Relaxed structures: P63/mmc C(0001) on C2/m NbSb2(001)

15 cells of C(0001) on 4 of NbSb2(001), with [11-20] along [010]; the film is strained by −0.7% and −3.5% in the plane and −0.2% along its normal. The learned potential PET-MAD placed the film on the substrate, for up to three pairs of terminations. DFT then relaxed up to 6 Å on each side of the interface, with the rest of the substrate held and the rest of the film rigid, and the same atoms of each slab alone.

The interface (C120Nb16Sb32), relaxed in r2SCAN+rVV10:
168
Lattice="7.3157 0 0 3.6578 10.2621 0 0 0 40.32" pbc="T T F"
Sb 1.827 0.572 7.075
Sb 5.485 0.572 7.075
Sb 3.656 5.703 7.075
Sb 7.313 5.703 7.075
Sb 3.657 2.742 7.787
Sb 7.315 2.742 7.787
Sb 5.486 7.873 7.787
Sb 9.144 7.873 7.787
Nb 1.83 1.734 9.766
Nb 5.487 1.734 9.766
Nb 3.658 6.865 9.766
Nb 7.316 6.865 9.766
Sb 1.829 4.655 10.316
Sb 5.487 4.655 10.316
Sb 3.658 9.787 10.316
Sb 7.316 9.787 10.316
Sb 3.658 2.377 11.947
Sb 7.316 2.377 11.947
Sb 5.487 7.508 11.947
Sb 9.145 7.508 11.947
Nb 1.829 0.176 12.527
Nb 5.487 0.176 12.527
Nb 3.658 5.307 12.527
Nb 7.316 5.307 12.527
Sb 1.829 4.411 14.511
Sb 5.487 4.411 14.511
Sb 3.658 9.542 14.511
Sb 7.316 9.542 14.511
Sb 1.829 1.656 15.025
Sb 5.487 1.656 15.025
Sb 3.658 6.787 15.025
Sb 7.316 6.787 15.025
Nb 3.674 0.745 17.036
Nb 7.305 0.746 17.038
Nb 5.492 5.882 17.082
Nb 9.148 5.878 17.091
Sb 3.67 3.654 17.476
Sb 7.311 3.654 17.483
Sb 5.488 8.838 17.572
Sb 9.146 8.839 17.713
Sb 1.83 1.583 19.115
Sb 5.481 1.465 19.225
Nb 1.837 4.546 19.44
Nb 5.483 4.491 19.433
Sb 7.289 6.65 19.36
Sb 3.689 6.655 19.364
Nb 3.799 9.609 19.763
Nb 7.178 9.6 19.762
C 5.483 9.62 21.787
C 0.594 0.112 21.971
C 3.057 0.11 21.973
C 7.924 9.657 22.119
C 10.357 9.658 22.114
C 5.483 0.096 22.232
C 3.044 8.272 22.302
C 5.483 8.283 22.349
C 7.921 8.271 22.301
C 0.608 1.468 22.369
C 3.048 1.465 22.373
C 5.486 1.447 22.497
C 1.828 2.139 22.546
C 9.142 7.608 22.501
C 4.256 2.122 22.627
C 6.715 2.121 22.631
C 4.279 7.622 22.57
C 6.686 7.623 22.571
C 1.826 3.498 22.861
C 4.258 3.49 22.899
C 6.707 3.49 22.899
C 4.269 6.27 22.905
C 6.699 6.271 22.907
C 9.142 6.263 22.851
C 3.044 4.189 22.972
C 5.482 4.178 22.979
C 7.921 4.188 22.976
C 3.046 5.58 22.971
C 5.484 5.576 23.003
C 7.922 5.58 22.968
C 1.832 0.469 25.704
C 4.271 0.466 25.709
C 6.711 0.466 25.71
C 4.272 10.044 25.669
C 6.708 10.046 25.67
C 9.149 10.047 25.673
C 4.269 8.663 25.769
C 6.709 8.663 25.768
C 9.146 8.664 25.767
C 1.833 1.839 25.904
C 4.271 1.836 25.91
C 6.708 1.836 25.91
C 3.049 7.988 25.882
C 5.489 7.989 25.883
C 7.927 7.986 25.882
C 3.053 2.511 26.036
C 5.49 2.509 26.04
C 7.929 2.508 26.035
C 3.054 6.625 26.128
C 5.491 6.626 26.131
C 7.93 6.624 26.129
C 3.05 3.88 26.236
C 5.49 3.879 26.239
C 7.927 3.877 26.236
C 4.272 5.946 26.226
C 6.71 5.947 26.226
C 9.15 5.947 26.223
C 1.83 4.563 26.279
C 4.271 4.561 26.283
C 6.709 4.563 26.283
C 0.6 1.172 29.419
C 3.039 1.172 29.419
C 5.477 1.172 29.419
C 1.82 1.849 29.419
C 4.258 1.849 29.419
C 6.697 1.849 29.419
C 1.819 3.224 29.419
C 4.258 3.224 29.419
C 6.697 3.224 29.419
C 3.039 3.901 29.419
C 5.477 3.901 29.419
C 7.916 3.901 29.419
C 3.039 5.277 29.419
C 5.477 5.277 29.419
C 7.916 5.277 29.419
C 4.258 5.954 29.419
C 6.697 5.954 29.419
C 9.135 5.954 29.419
C 4.258 7.329 29.419
C 6.696 7.329 29.419
C 9.135 7.329 29.419
C 3.039 8.006 29.419
C 5.477 8.006 29.419
C 7.916 8.006 29.419
C 5.477 9.381 29.419
C 7.916 9.381 29.419
C 10.354 9.381 29.419
C 4.258 10.058 29.419
C 6.697 10.058 29.419
C 9.135 10.058 29.419
C 1.801 0.447 32.969
C 4.239 0.447 32.969
C 6.678 0.447 32.969
C 1.801 1.823 32.969
C 4.239 1.823 32.969
C 6.678 1.823 32.969
C 3.02 2.5 32.969
C 5.458 2.5 32.969
C 7.897 2.5 32.969
C 3.02 3.876 32.969
C 5.458 3.876 32.969
C 7.897 3.876 32.969
C 1.801 4.552 32.969
C 4.239 4.552 32.969
C 6.678 4.552 32.969
C 4.239 5.928 32.969
C 6.678 5.928 32.969
C 9.116 5.928 32.969
C 3.02 6.605 32.969
C 5.458 6.605 32.969
C 7.897 6.605 32.969
C 3.02 7.98 32.969
C 5.458 7.98 32.969
C 7.897 7.98 32.969
C 4.239 8.657 32.969
C 6.678 8.657 32.969
C 9.116 8.657 32.969
C 4.239 10.033 32.969
C 6.678 10.033 32.969
C 9.116 10.033 32.969

The strained slab of P63/mmc C(0001) alone (C120), relaxed in r2SCAN+rVV10:
120
Lattice="7.3157 0 0 3.6578 10.2621 0 0 0 25.6" pbc="T T F"
C 3.002 5.59 7.501
C 5.442 5.592 7.501
C 7.881 5.588 7.498
C 4.223 6.28 7.515
C 6.663 6.279 7.519
C 9.099 6.28 7.517
C 3.003 4.208 7.644
C 5.442 4.21 7.642
C 7.882 4.208 7.645
C 4.221 7.652 7.723
C 6.66 7.653 7.722
C 9.099 7.654 7.723
C 1.784 3.535 7.789
C 4.222 3.538 7.787
C 6.661 3.537 7.786
C 3.005 8.327 7.877
C 5.441 8.327 7.876
C 7.88 8.327 7.876
C 1.783 2.177 8.081
C 4.222 2.18 8.081
C 6.661 2.18 8.079
C 5.441 9.69 8.147
C 7.88 9.688 8.147
C 10.318 9.688 8.147
C 0.565 0.111 8.223
C 3.004 0.111 8.225
C 5.442 0.11 8.224
C 0.561 1.5 8.188
C 3.002 1.499 8.188
C 5.442 1.5 8.19
C 4.253 5.991 10.985
C 6.692 5.99 10.985
C 9.13 5.99 10.985
C 3.034 6.674 11.027
C 5.474 6.675 11.027
C 7.911 6.674 11.027
C 1.817 4.606 11.07
C 4.254 4.608 11.07
C 6.693 4.606 11.07
C 3.035 3.929 11.181
C 5.472 3.93 11.182
C 7.912 3.93 11.181
C 3.036 8.043 11.236
C 5.475 8.044 11.236
C 7.912 8.043 11.236
C 3.037 2.568 11.438
C 5.476 2.569 11.437
C 7.913 2.569 11.438
C 4.256 8.715 11.37
C 6.694 8.716 11.37
C 9.132 8.715 11.369
C 1.817 1.891 11.541
C 4.256 1.891 11.542
C 6.694 1.89 11.542
C 1.816 0.507 11.612
C 4.255 0.507 11.612
C 6.693 0.507 11.612
C 4.254 10.085 11.571
C 6.693 10.087 11.571
C 9.131 10.085 11.571
C 0.636 1.333 14.809
C 3.075 1.333 14.809
C 5.513 1.333 14.809
C 1.856 2.01 14.809
C 4.294 2.01 14.809
C 6.733 2.01 14.809
C 1.855 3.385 14.809
C 4.294 3.385 14.809
C 6.733 3.385 14.809
C 3.075 4.062 14.809
C 5.513 4.062 14.809
C 7.952 4.062 14.809
C 3.075 5.437 14.809
C 5.513 5.437 14.809
C 7.952 5.437 14.809
C 4.294 6.114 14.809
C 6.733 6.114 14.809
C 9.171 6.114 14.809
C 4.294 7.49 14.809
C 6.733 7.49 14.809
C 9.171 7.49 14.809
C 3.075 8.167 14.809
C 5.513 8.167 14.809
C 7.952 8.167 14.809
C 5.513 9.542 14.809
C 7.952 9.542 14.809
C 10.39 9.542 14.809
C 4.294 10.219 14.809
C 6.733 10.219 14.809
C 9.171 10.219 14.809
C 1.837 0.608 18.358
C 4.275 0.608 18.358
C 6.714 0.608 18.358
C 1.837 1.984 18.358
C 4.275 1.984 18.358
C 6.714 1.984 18.358
C 3.056 2.66 18.358
C 5.495 2.66 18.358
C 7.933 2.66 18.358
C 3.056 4.036 18.358
C 5.494 4.036 18.358
C 7.933 4.036 18.358
C 1.837 4.713 18.358
C 4.275 4.713 18.358
C 6.714 4.713 18.358
C 4.275 6.089 18.358
C 6.714 6.089 18.358
C 9.152 6.089 18.358
C 3.056 6.765 18.358
C 5.495 6.765 18.358
C 7.933 6.765 18.358
C 3.056 8.141 18.358
C 5.495 8.141 18.358
C 7.933 8.141 18.358
C 4.275 8.818 18.358
C 6.714 8.818 18.358
C 9.152 8.818 18.358
C 4.275 10.194 18.358
C 6.714 10.194 18.358
C 9.152 10.194 18.358

The interface (C120Nb16Sb32), relaxed in r2SCAN+rVV10:
168
Lattice="7.3157 0 0 3.6578 10.2621 0 0 0 40.96" pbc="T T F"
Sb 3.652 2.691 6.663
Sb 7.309 2.691 6.663
Sb 5.481 7.822 6.663
Sb 9.138 7.822 6.663
Nb 1.827 1.778 8.553
Nb 5.485 1.778 8.553
Nb 3.656 6.909 8.553
Nb 7.314 6.909 8.553
Sb 1.829 4.676 9.023
Sb 5.487 4.676 9.023
Sb 3.658 9.807 9.023
Sb 7.316 9.807 9.023
Sb 3.657 2.406 10.723
Sb 7.315 2.406 10.723
Sb 5.486 7.537 10.723
Sb 9.143 7.537 10.723
Nb 1.828 0.18 11.274
Nb 5.486 0.18 11.274
Nb 3.657 5.311 11.274
Nb 7.315 5.311 11.274
Sb 1.829 4.411 13.255
Sb 5.487 4.411 13.255
Sb 3.658 9.542 13.255
Sb 7.316 9.542 13.255
Sb 1.829 1.656 13.769
Sb 5.487 1.656 13.769
Sb 3.658 6.787 13.769
Sb 7.316 6.787 13.769
Nb 5.49 5.899 15.736
Nb 3.66 0.746 15.785
Nb 7.315 0.742 15.787
Nb 9.144 5.896 15.758
Sb 9.147 8.828 16.201
Sb 3.655 3.705 16.323
Sb 7.32 3.701 16.328
Sb 5.488 8.818 16.304
Sb 5.488 1.447 17.978
Sb 1.833 1.532 17.962
Sb 3.667 6.566 17.968
Sb 7.309 6.568 17.983
Nb 3.582 9.482 18.419
Nb 7.393 9.471 18.41
Nb 5.482 4.337 18.492
Nb 1.832 4.388 18.533
Sb 9.154 8.005 20.062
Sb 3.678 3.296 20.34
Sb 7.283 3.325 20.345
Sb 5.496 9.992 20.345
C 4.082 6.423 23.38
C 6.521 6.425 23.379
C 8.961 6.425 23.401
C 2.865 7.113 23.381
C 5.301 7.112 23.358
C 7.741 7.112 23.373
C 5.303 8.493 23.512
C 7.741 8.493 23.514
C 10.181 8.495 23.519
C 4.082 5.049 23.576
C 6.521 5.051 23.58
C 8.959 5.051 23.596
C 2.862 4.379 23.741
C 5.301 4.38 23.729
C 7.739 4.381 23.742
C 4.084 9.168 23.652
C 6.523 9.168 23.66
C 8.96 9.169 23.652
C 0.427 0.264 23.936
C 2.864 0.266 23.942
C 5.3 0.266 23.935
C 1.645 0.948 24.042
C 4.084 0.949 24.037
C 6.522 0.944 24.037
C 2.862 3.017 24.006
C 5.302 3.017 23.994
C 7.74 3.019 24.007
C 1.643 2.336 24.081
C 4.082 2.337 24.073
C 6.521 2.334 24.077
C 2.86 6.327 26.849
C 5.297 6.329 26.85
C 4.078 7.014 26.836
C 6.517 7.012 26.834
C 8.957 7.012 26.836
C 7.737 6.328 26.85
C 2.854 4.953 27.015
C 5.295 4.954 27.016
C 7.733 4.952 27.016
C 4.075 8.394 26.958
C 6.513 8.391 26.957
C 8.951 8.392 26.959
C 1.636 4.279 27.14
C 4.074 4.281 27.138
C 6.513 4.278 27.137
C 5.295 9.065 27.073
C 7.732 9.066 27.073
C 10.171 9.066 27.072
C 1.636 0.167 27.303
C 4.075 0.168 27.303
C 6.516 0.169 27.301
C 4.076 2.913 27.35
C 6.511 2.91 27.348
C 0.418 0.849 27.384
C 2.856 0.846 27.382
C 5.296 0.844 27.384
C 2.857 2.23 27.407
C 5.292 2.227 27.409
C 7.731 2.233 27.409
C 1.637 2.911 27.351
C 1.626 0.169 30.567
C 4.064 0.169 30.567
C 6.503 0.169 30.567
C 1.626 1.544 30.567
C 4.064 1.544 30.567
C 6.503 1.544 30.567
C 2.845 2.221 30.567
C 5.284 2.221 30.567
C 7.722 2.221 30.567
C 2.845 3.597 30.567
C 5.284 3.597 30.567
C 7.722 3.597 30.567
C 1.626 4.274 30.567
C 4.064 4.274 30.567
C 6.503 4.274 30.567
C 4.064 5.649 30.567
C 6.503 5.649 30.567
C 8.941 5.649 30.567
C 2.845 6.326 30.567
C 5.284 6.326 30.567
C 7.722 6.326 30.567
C 2.845 7.702 30.567
C 5.284 7.702 30.567
C 7.722 7.702 30.567
C 4.064 8.379 30.567
C 6.503 8.379 30.567
C 8.941 8.379 30.567
C 4.064 9.754 30.567
C 6.503 9.754 30.567
C 8.941 9.754 30.567
C 1.607 0.143 34.117
C 4.045 0.143 34.117
C 6.484 0.143 34.117
C 0.388 0.82 34.117
C 2.826 0.82 34.117
C 5.265 0.82 34.117
C 2.826 2.196 34.117
C 5.265 2.196 34.117
C 7.703 2.196 34.117
C 1.607 2.872 34.117
C 4.046 2.872 34.117
C 6.484 2.872 34.117
C 1.607 4.248 34.117
C 4.045 4.248 34.117
C 6.484 4.248 34.117
C 2.826 4.925 34.117
C 5.265 4.925 34.117
C 7.704 4.925 34.117
C 2.826 6.301 34.117
C 5.265 6.301 34.117
C 7.703 6.301 34.117
C 4.046 6.977 34.117
C 6.484 6.977 34.117
C 8.923 6.977 34.117
C 4.045 8.353 34.117
C 6.484 8.353 34.117
C 8.923 8.353 34.117
C 5.265 9.03 34.117
C 7.703 9.03 34.117
C 10.142 9.03 34.117

The interface (C120Nb16Sb32), relaxed in r2SCAN+rVV10:
168
Lattice="7.3157 0 0 3.6578 10.2621 0 0 0 40.32" pbc="T T F"
Sb 1.826 0.4 6.947
Sb 5.484 0.4 6.947
Nb 3.658 2.561 6.9
Nb 7.316 2.561 6.9
Sb 3.655 5.531 6.947
Sb 7.312 5.531 6.947
Nb 5.487 7.692 6.9
Nb 9.145 7.692 6.9
Sb 1.829 3.357 8.853
Sb 5.487 3.357 8.853
Sb 3.658 8.488 8.853
Sb 7.316 8.488 8.853
Nb 3.658 1.111 9.302
Nb 7.316 1.111 9.302
Nb 5.487 6.242 9.302
Nb 9.145 6.242 9.302
Sb 1.829 0.215 11.327
Sb 5.487 0.215 11.327
Sb 3.658 5.346 11.327
Sb 7.316 5.346 11.327
Sb 3.658 2.592 11.841
Sb 7.316 2.592 11.841
Sb 5.487 7.723 11.841
Sb 9.145 7.723 11.841
Nb 1.829 1.696 13.826
Nb 5.487 1.696 13.826
Nb 3.658 6.827 13.826
Nb 7.316 6.827 13.826
Sb 1.818 4.627 14.389
Sb 5.476 4.627 14.39
Sb 3.647 9.758 14.386
Sb 7.306 9.758 14.388
Sb 3.655 2.382 16.015
Sb 7.312 2.381 16.014
Sb 5.484 7.514 16.013
Sb 9.141 7.513 16.012
Nb 1.819 0.169 16.572
Nb 5.477 0.171 16.575
Nb 3.647 5.304 16.577
Nb 7.305 5.304 16.576
Sb 1.809 4.28 18.503
Sb 5.469 4.298 18.519
Sb 3.642 9.405 18.502
Sb 7.299 9.428 18.515
Sb 1.796 1.316 19.236
Sb 5.488 1.313 19.244
Sb 3.627 6.461 19.243
Sb 7.315 6.468 19.234
C 3.163 3.077 22.541
C 5.602 3.075 22.541
C 8.041 3.076 22.542
C 3.163 4.464 22.528
C 5.597 4.461 22.535
C 8.038 4.46 22.523
C 1.943 2.397 22.641
C 4.382 2.395 22.63
C 6.822 2.394 22.629
C 1.943 5.141 22.605
C 4.381 5.143 22.61
C 6.817 5.14 22.613
C 1.943 1.034 22.894
C 4.379 1.036 22.892
C 6.819 1.031 22.877
C 4.378 6.504 22.856
C 6.817 6.5 22.866
C 9.258 6.502 22.854
C 0.722 0.357 23.009
C 3.16 0.358 23.016
C 5.598 0.358 23.011
C 3.16 7.178 22.984
C 5.601 7.175 22.992
C 8.037 7.173 22.996
C 3.161 8.554 23.143
C 5.603 8.553 23.146
C 8.039 8.552 23.154
C 4.383 9.238 23.151
C 6.821 9.241 23.151
C 9.259 9.24 23.153
C 1.984 2.7 26.008
C 4.42 2.702 26.011
C 6.859 2.702 26.009
C 1.984 4.082 25.956
C 4.425 4.083 25.955
C 6.863 4.084 25.955
C 3.205 4.768 26.001
C 5.644 4.766 26.001
C 8.082 4.766 26.005
C 0.763 2.026 26.102
C 3.202 2.024 26.103
C 5.639 2.025 26.102
C 3.202 6.139 26.201
C 5.64 6.134 26.203
C 8.081 6.136 26.2
C 0.764 0.66 26.328
C 3.203 0.659 26.325
C 5.643 0.657 26.325
C 4.423 6.811 26.32
C 6.86 6.808 26.317
C 9.299 6.812 26.318
C 5.641 10.248 26.427
C 8.079 10.247 26.422
C 10.52 10.244 26.422
C 4.423 8.184 26.486
C 6.861 8.181 26.483
C 9.298 8.184 26.483
C 3.203 8.863 26.509
C 5.643 8.867 26.508
C 8.079 8.866 26.511
C 0.781 0.671 29.653
C 3.22 0.671 29.653
C 5.658 0.671 29.653
C 2 1.348 29.653
C 4.439 1.348 29.653
C 6.878 1.348 29.653
C 2.001 2.724 29.653
C 4.439 2.724 29.653
C 6.878 2.724 29.653
C 3.22 3.401 29.653
C 5.658 3.401 29.653
C 8.097 3.401 29.653
C 3.22 4.776 29.653
C 5.658 4.776 29.653
C 8.097 4.776 29.653
C 2 5.453 29.653
C 4.439 5.453 29.653
C 6.877 5.453 29.653
C 4.439 6.828 29.653
C 6.878 6.828 29.653
C 9.316 6.828 29.653
C 3.22 7.505 29.653
C 5.658 7.505 29.653
C 8.097 7.505 29.653
C 3.22 8.881 29.653
C 5.658 8.881 29.653
C 8.097 8.881 29.653
C 4.439 9.558 29.653
C 6.877 9.558 29.653
C 9.316 9.558 29.653
C 1.982 0.02 33.203
C 4.42 0.02 33.203
C 6.859 0.02 33.203
C 0.762 0.697 33.203
C 3.201 0.697 33.203
C 5.639 0.697 33.203
C 0.762 2.073 33.203
C 3.201 2.073 33.203
C 5.639 2.073 33.203
C 1.982 2.749 33.203
C 4.42 2.749 33.203
C 6.859 2.749 33.203
C 1.982 4.125 33.203
C 4.42 4.125 33.203
C 6.859 4.125 33.203
C 3.201 4.801 33.203
C 5.639 4.801 33.203
C 8.078 4.801 33.203
C 3.201 6.177 33.203
C 5.639 6.177 33.203
C 8.078 6.177 33.203
C 4.42 6.854 33.203
C 6.859 6.854 33.203
C 9.297 6.854 33.203
C 4.42 8.23 33.203
C 6.859 8.23 33.203
C 9.297 8.23 33.203
C 3.201 8.906 33.203
C 5.639 8.906 33.203
C 8.078 8.906 33.203
